Relaxed structures: Na3WO3F3

A uniaxial stress strained Na3WO3F3 along [0001]. Positive strain is tensile. Indices refer to the conventional cell of the ordered crystal (R3). The atoms and the rest of the lattice relaxed, so that the only stress is the imposed one.

Na3WO3F3 (R3), relaxed in LDA (Quantum ESPRESSO):
{"group": "R3", "cell": {"a": 5.516, "c": 14.328}, "sites": [["F", "9b", 0.0813, 0.6917, 0.2863], ["Na", "3a", 0, 0, 0.212], ["Na", "3a", 0, 0, 0.4942], ["Na", "3a", 0, 0, 0.9979], ["O", "9b", 0.0224, 0.4011, 0.4418], ["W", "3a", 0, 0, 0.722]]}

Na3WO3F3 (R3), relaxed in r2SCAN+D3(BJ)-ATM (our DFT code):
{"group": "R3", "cell": {"a": 5.572, "c": 14.512}, "sites": [["F", "9b", 0.0816, 0.6926, 0.2868], ["Na", "3a", 0, 0, 0.2118], ["Na", "3a", 0, 0, 0.4951], ["Na", "3a", 0, 0, 0.9973], ["O", "9b", 0.0267, 0.4041, 0.4411], ["W", "3a", 0, 0, 0.7223]]}

Na3WO3F3 (R3), relaxed in AM05 (SIESTA):
{"group": "R3", "cell": {"a": 5.688, "c": 14.832}, "sites": [["F", "9b", 0.0272, 0.753, 0.3786], ["Na", "3a", 0, 0, 0.0032], ["Na", "3a", 0, 0, 0.5059], ["Na", "3a", 0, 0, 0.7875], ["O", "9b", 0.0759, 0.3638, 0.893], ["W", "3a", 0, 0, 0.2784]]}

Na3WO3F3 (R3), -1.2% uniaxial strain along [0001], relaxed in r2SCAN (our DFT code):
{"group": "R3", "cell": {"a": 5.608, "c": 14.424}, "sites": [["F", "9b", 0.0827, 0.6926, 0.2866], ["Na", "3a", 0, 0, 0.2122], ["Na", "3a", 0, 0, 0.4941], ["Na", "3a", 0, 0, 0.9966], ["O", "9b", 0.0281, 0.4061, 0.4416], ["W", "3a", 0, 0, 0.7226]]}

Na3WO3F3 (R3), -1.2% uniaxial strain along [0001], relaxed in PBEsol (our DFT code):
{"group": "R3", "cell": {"a": 5.632, "c": 14.505}, "sites": [["F", "9b", 0.0841, 0.6929, 0.2872], ["Na", "3a", 0, 0, 0.2121], ["Na", "3a", 0, 0, 0.4932], ["Na", "3a", 0, 0, 0.997], ["O", "9b", 0.0288, 0.4071, 0.4415], ["W", "3a", 0, 0, 0.7222]]}

Na3WO3F3 (R3), -1.2% uniaxial strain along [0001], relaxed in LDA (Quantum ESPRESSO):
{"group": "R3", "cell": {"a": 5.533, "c": 14.158}, "sites": [["F", "9b", 0.0815, 0.6914, 0.2859], ["Na", "3a", 0, 0, 0.2126], ["Na", "3a", 0, 0, 0.4928], ["Na", "3a", 0, 0, 0.997], ["O", "9b", 0.0229, 0.402, 0.4426], ["W", "3a", 0, 0, 0.7224]]}

Na3WO3F3 (R3), -1.2% uniaxial strain along [0001], relaxed in AM05 (SIESTA):
{"group": "R3", "cell": {"a": 5.703, "c": 14.654}, "sites": [["F", "9b", 0.0868, 0.694, 0.2877], ["Na", "3a", 0, 0, 0.2128], ["Na", "3a", 0, 0, 0.493], ["Na", "3a", 0, 0, 0.9956], ["O", "9b", 0.0308, 0.4101, 0.4413], ["W", "3a", 0, 0, 0.7221]]}

Na3WO3F3 (R3), +1.2% uniaxial strain along [0001], relaxed in r2SCAN (our DFT code):
{"group": "R3", "cell": {"a": 5.576, "c": 14.774}, "sites": [["F", "9b", 0.0817, 0.6925, 0.2874], ["Na", "3a", 0, 0, 0.2114], ["Na", "3a", 0, 0, 0.4965], ["Na", "3a", 0, 0, 0.9988], ["O", "9b", 0.0275, 0.4041, 0.4399], ["W", "3a", 0, 0, 0.7217]]}

Na3WO3F3 (R3), +1.2% uniaxial strain along [0001], relaxed in PBEsol (our DFT code):
{"group": "R3", "cell": {"a": 5.601, "c": 14.858}, "sites": [["F", "9b", 0.026, 0.7498, 0.3787], ["Na", "3a", 0, 0, 0.0007], ["Na", "3a", 0, 0, 0.5045], ["Na", "3a", 0, 0, 0.7887], ["O", "9b", 0.072, 0.3615, 0.8936], ["W", "3a", 0, 0, 0.2788]]}

Na3WO3F3 (R3), +1.2% uniaxial strain along [0001], relaxed in LDA (Quantum ESPRESSO):
{"group": "R3", "cell": {"a": 5.498, "c": 14.502}, "sites": [["F", "9b", 0.0252, 0.7475, 0.3799], ["Na", "3a", 0, 0, 0.0011], ["Na", "3a", 0, 0, 0.5045], ["Na", "3a", 0, 0, 0.7886], ["O", "9b", 0.0667, 0.3554, 0.8924], ["W", "3a", 0, 0, 0.2784]]}

Na3WO3F3 (R3), +1.2% uniaxial strain along [0001], relaxed in AM05 (SIESTA):
{"group": "R3", "cell": {"a": 5.673, "c": 15.01}, "sites": [["F", "9b", 0.0266, 0.7522, 0.3782], ["Na", "3a", 0, 0, 0.0017], ["Na", "3a", 0, 0, 0.5048], ["Na", "3a", 0, 0, 0.7878], ["O", "9b", 0.075, 0.3636, 0.8939], ["W", "3a", 0, 0, 0.2789]]}

Na3WO3F3 (R3), +2.4% uniaxial strain along [0001], relaxed in r2SCAN (our DFT code):
{"group": "R3", "cell": {"a": 5.56, "c": 14.95}, "sites": [["F", "9b", 0.0813, 0.6924, 0.2878], ["Na", "3a", 0, 0, 0.211], ["Na", "3a", 0, 0, 0.4977], ["Na", "3a", 0, 0, 0.9998], ["O", "9b", 0.0272, 0.4031, 0.4391], ["W", "3a", 0, 0, 0.7212]]}

Na3WO3F3 (R3), +2.4% uniaxial strain along [0001], relaxed in PBEsol (our DFT code):
{"group": "R3", "cell": {"a": 5.586, "c": 15.034}, "sites": [["F", "9b", 0.0827, 0.6926, 0.2883], ["Na", "3a", 0, 0, 0.0004], ["Na", "3a", 0, 0, 0.211], ["Na", "3a", 0, 0, 0.4965], ["O", "9b", 0.028, 0.4044, 0.4389], ["W", "3a", 0, 0, 0.7208]]}

Na3WO3F3 (R3), +2.4% uniaxial strain along [0001], relaxed in LDA (Quantum ESPRESSO):
{"group": "R3", "cell": {"a": 5.482, "c": 14.674}, "sites": [["F", "9b", 0.0806, 0.6922, 0.2871], ["Na", "3a", 0, 0, 0.2109], ["Na", "3a", 0, 0, 0.4967], ["Na", "3a", 0, 0, 0.9997], ["O", "9b", 0.0217, 0.399, 0.4401], ["W", "3a", 0, 0, 0.7211]]}

Na3WO3F3 (R3), +2.4% uniaxial strain along [0001], relaxed in r2SCAN+D3(BJ)-ATM (our DFT code):
{"group": "R3", "cell": {"a": 5.539, "c": 14.861}, "sites": [["F", "9b", 0.0808, 0.6927, 0.2875], ["Na", "3a", 0, 0, 0.2109], ["Na", "3a", 0, 0, 0.4976], ["Na", "3a", 0, 0, 0.9993], ["O", "9b", 0.0261, 0.4023, 0.4395], ["W", "3a", 0, 0, 0.7214]]}

Na3WO3F3 (R3), +2.4% uniaxial strain along [0001], relaxed in AM05 (SIESTA):
{"group": "R3", "cell": {"a": 5.66, "c": 15.188}, "sites": [["F", "9b", 0.0851, 0.693, 0.2888], ["Na", "3a", 0, 0, 0.212], ["Na", "3a", 0, 0, 0.4961], ["Na", "3a", 0, 0, 0.9995], ["O", "9b", 0.03, 0.4075, 0.4385], ["W", "3a", 0, 0, 0.7206]]}

Na3WO3F3 (R3), +2.4% uniaxial strain along [0001], other dimensions held, relaxed in r2SCAN (our DFT code):
{"group": "R3", "cell": {"a": 5.591, "c": 14.95}, "sites": [["F", "9b", 0.0821, 0.6921, 0.2878], ["Na", "3a", 0, 0, 0.2113], ["Na", "3a", 0, 0, 0.4973], ["Na", "3a", 0, 0, 0.9998], ["O", "9b", 0.0286, 0.4046, 0.4391], ["W", "3a", 0, 0, 0.7212]]}

Na3WO3F3 (R3), +2.4% uniaxial strain along [0001], other dimensions held, relaxed in PBEsol (our DFT code):
{"group": "R3", "cell": {"a": 5.616, "c": 15.034}, "sites": [["F", "9b", 0.0256, 0.7502, 0.3783], ["Na", "3a", 0, 0, 0.5038], ["Na", "3a", 0, 0, 0.7888], ["Na", "3a", 0, 0, 0.9995], ["O", "9b", 0.0724, 0.3627, 0.8945], ["W", "3a", 0, 0, 0.2792]]}

Na3WO3F3 (R3), +2.4% uniaxial strain along [0001], other dimensions held, relaxed in LDA (Quantum ESPRESSO):
{"group": "R3", "cell": {"a": 5.516, "c": 14.674}, "sites": [["F", "9b", 0.0814, 0.6918, 0.2872], ["Na", "3a", 0, 0, 0.2111], ["Na", "3a", 0, 0, 0.4963], ["Na", "3a", 0, 0, 0.9998], ["O", "9b", 0.0233, 0.4006, 0.4401], ["W", "3a", 0, 0, 0.7211]]}

Na3WO3F3 (R3), +2.4% uniaxial strain along [0001], other dimensions held, relaxed in AM05 (SIESTA):
{"group": "R3", "cell": {"a": 5.688, "c": 15.188}, "sites": [["F", "9b", 0.0859, 0.6928, 0.2889], ["Na", "3a", 0, 0, 0.2122], ["Na", "3a", 0, 0, 0.4959], ["Na", "3a", 0, 0, 0.9995], ["O", "9b", 0.0313, 0.4087, 0.4385], ["W", "3a", 0, 0, 0.7206]]}
